Relaxed structures: P21/m HfSe3(001) on I-42d ZnSiAs2(100)

3 cells of HfSe3(001) on 1 of ZnSiAs2(100), with [100] along [010]; the film is strained by +4.0% and −2.4% in the plane and +0.6% along its normal. The learned potential PET-MAD placed the film on the substrate, for up to three pairs of terminations. DFT then relaxed up to 6 Å on each side of the interface, with the rest of the substrate held and the rest of the film rigid, and the same atoms of each slab alone.

The interface (32 As, 18 Hf, 54 Se, 16 Si and 16 Zn atoms), relaxed in r2SCAN+rVV10:
136
Lattice="5.5918 0 0 0 10.9018 0 0 0 64" pbc="T T F"
As 1.087 0.588 6.837
As 4.821 9.709 6.991
Si 2.855 10.704 8.315
Zn 0.359 2.205 8.495
Si 0.398 8.126 8.468
Zn 2.111 6.354 8.628
As 4.31 6.88 9.637
As 4.02 1.402 9.651
As 1.393 4.137 9.664
As 1.541 9.562 9.908
Zn 5.534 0.068 11.102
Si 2.773 2.779 11.088
Si 5.543 5.436 11.062
Zn 2.883 8.112 11.197
As 4.194 4.088 12.435
As 1.468 1.363 12.505
As 1.327 6.814 12.505
As 4.194 9.539 12.576
Si 2.796 0 13.903
Zn 0 2.725 13.903
Zn 2.796 5.451 13.903
Si 0 8.176 13.903
As 1.398 9.539 15.231
As 4.123 1.363 15.301
As 4.264 6.814 15.301
As 1.398 4.088 15.372
Zn 0 0 16.699
Si 2.796 2.725 16.699
Si 0 5.451 16.699
Zn 2.796 8.176 16.699
As 4.194 4.088 18.027
As 1.468 1.363 18.097
As 1.327 6.814 18.097
As 4.194 9.539 18.168
Si 2.796 0 19.495
Zn 0 2.725 19.495
Zn 2.796 5.451 19.495
Si 0 8.176 19.495
As 1.398 9.539 20.823
As 4.123 1.363 20.893
As 4.264 6.814 20.893
As 1.398 4.088 20.964
Zn 0 0 22.291
Si 2.796 2.725 22.291
Si 0 5.451 22.291
Zn 2.796 8.176 22.291
As 4.224 4.042 23.626
As 1.47 1.348 23.694
As 1.325 6.842 23.665
As 4.167 9.56 23.728
Zn 2.838 5.477 24.998
Si 0.052 8.292 25.044
Si 2.797 10.893 25.128
Zn 5.502 2.574 25.169
As 1.419 4.073 26.373
As 4.338 6.866 26.373
As 1.245 9.724 26.472
As 4.128 1.164 26.668
Zn 2.535 7.954 27.458
Si 0.122 5.514 27.705
Si 2.699 2.665 27.811
As 4.409 3.941 28.949
As 1.342 6.836 29.218
Zn 1.206 2.923 29.738
Se 2.656 5.072 30.279
Se 4.193 9.116 32.007
Se 1.138 1.98 32.073
Se 4.038 1.97 32.118
Se 5.504 5.57 32.054
Se 0.955 9.174 32.07
Hf 5.33 0.128 33.616
Hf 5.344 3.686 33.735
Hf 5.368 7.421 33.778
Se 2.56 0.106 34.594
Se 2.566 3.793 34.573
Se 2.567 7.345 34.557
Se 5.382 1.875 35.682
Se 5.354 5.553 35.709
Se 5.353 9.267 35.683
Hf 2.568 1.93 36.569
Hf 2.568 5.564 36.569
Hf 2.568 9.198 36.569
Se 1.395 0.061 38.223
Se 3.747 0.174 38.211
Se 1.395 3.695 38.223
Se 3.747 3.808 38.211
Se 1.395 7.329 38.223
Se 3.747 7.442 38.211
Se 2.899 1.863 41.511
Se 5.25 1.996 41.489
Se 2.899 5.497 41.511
Se 5.25 5.63 41.489
Se 2.899 9.131 41.511
Se 5.25 9.264 41.489
Hf 4.082 0.114 43.151
Hf 4.082 3.748 43.151
Hf 4.082 7.381 43.151
Se 1.286 0.117 44.067
Se 1.286 3.75 44.067
Se 1.286 7.384 44.067
Se 4.085 1.929 45.122
Se 4.085 5.563 45.122
Se 4.085 9.197 45.122
Hf 1.288 1.93 46.041
Hf 1.288 5.564 46.041
Hf 1.288 9.198 46.041
Se 0.114 0.061 47.694
Se 2.467 0.174 47.682
Se 0.114 3.695 47.694
Se 2.467 3.808 47.682
Se 0.114 7.329 47.694
Se 2.467 7.442 47.682
Se 1.618 1.863 50.982
Se 3.97 1.996 50.96
Se 1.618 5.497 50.982
Se 3.97 5.63 50.96
Se 1.618 9.131 50.982
Se 3.97 9.264 50.96
Hf 2.801 0.114 52.622
Hf 2.801 3.748 52.622
Hf 2.801 7.381 52.622
Se 0.011 0.115 53.542
Se 0.011 3.748 53.542
Se 0.011 7.382 53.542
Se 2.808 1.93 54.592
Se 2.808 5.564 54.592
Se 2.808 9.198 54.592
Hf 0.004 1.93 55.52
Hf 0.004 5.564 55.52
Hf 0.004 9.198 55.52
Se 1.182 0.111 57.157
Se 4.415 0.119 57.157
Se 1.182 3.745 57.157
Se 4.415 3.753 57.157
Se 1.182 7.379 57.157
Se 4.415 7.387 57.157

The strained slab of P21/m HfSe3(001) alone (18 Hf and 54 Se atoms), relaxed in r2SCAN+rVV10:
72
Lattice="5.5918 0 0 0 10.9018 0 0 0 38.4" pbc="T T F"
Se 0.942 1.916 6.639
Se 4.175 1.931 6.64
Se 0.943 5.551 6.638
Se 4.176 5.566 6.64
Se 0.943 9.184 6.639
Se 4.176 9.2 6.641
Hf 5.356 0.107 8.277
Hf 5.357 3.741 8.276
Hf 5.356 7.375 8.277
Se 2.563 0.106 9.202
Se 2.562 3.739 9.202
Se 2.562 7.374 9.202
Se 5.358 1.925 10.255
Se 5.358 5.558 10.255
Se 5.357 9.193 10.255
Hf 2.558 1.922 11.174
Hf 2.558 5.556 11.174
Hf 2.558 9.19 11.174
Se 1.385 0.052 12.828
Se 3.737 0.166 12.815
Se 1.385 3.687 12.828
Se 3.737 3.8 12.815
Se 1.385 7.32 12.828
Se 3.737 7.434 12.815
Se 2.889 1.855 16.116
Se 5.24 1.988 16.094
Se 2.889 5.489 16.116
Se 5.24 5.622 16.094
Se 2.889 9.123 16.116
Se 5.24 9.256 16.094
Hf 4.072 0.105 17.756
Hf 4.072 3.739 17.756
Hf 4.072 7.373 17.756
Se 1.276 0.108 18.672
Se 1.276 3.742 18.672
Se 1.276 7.376 18.672
Se 4.074 1.921 19.727
Se 4.074 5.555 19.727
Se 4.074 9.189 19.727
Hf 1.278 1.922 20.645
Hf 1.278 5.556 20.645
Hf 1.278 9.19 20.645
Se 0.104 0.052 22.299
Se 2.457 0.166 22.286
Se 0.104 3.687 22.299
Se 2.457 3.8 22.286
Se 0.104 7.32 22.299
Se 2.457 7.434 22.286
Se 1.608 1.855 25.587
Se 3.96 1.988 25.565
Se 1.608 5.489 25.587
Se 3.96 5.622 25.565
Se 1.608 9.123 25.587
Se 3.96 9.256 25.565
Hf 2.792 0.105 27.227
Hf 2.792 3.739 27.227
Hf 2.792 7.373 27.227
Se 0.001 0.106 28.147
Se 0.001 3.74 28.147
Se 0.001 7.374 28.147
Se 2.798 1.922 29.197
Se 2.798 5.556 29.197
Se 2.798 9.19 29.197
Hf 5.585 1.922 30.125
Hf 5.585 5.556 30.125
Hf 5.585 9.19 30.125
Se 1.172 0.103 31.761
Se 4.405 0.111 31.761
Se 1.172 3.737 31.761
Se 4.405 3.745 31.761
Se 1.172 7.371 31.761
Se 4.405 7.378 31.761
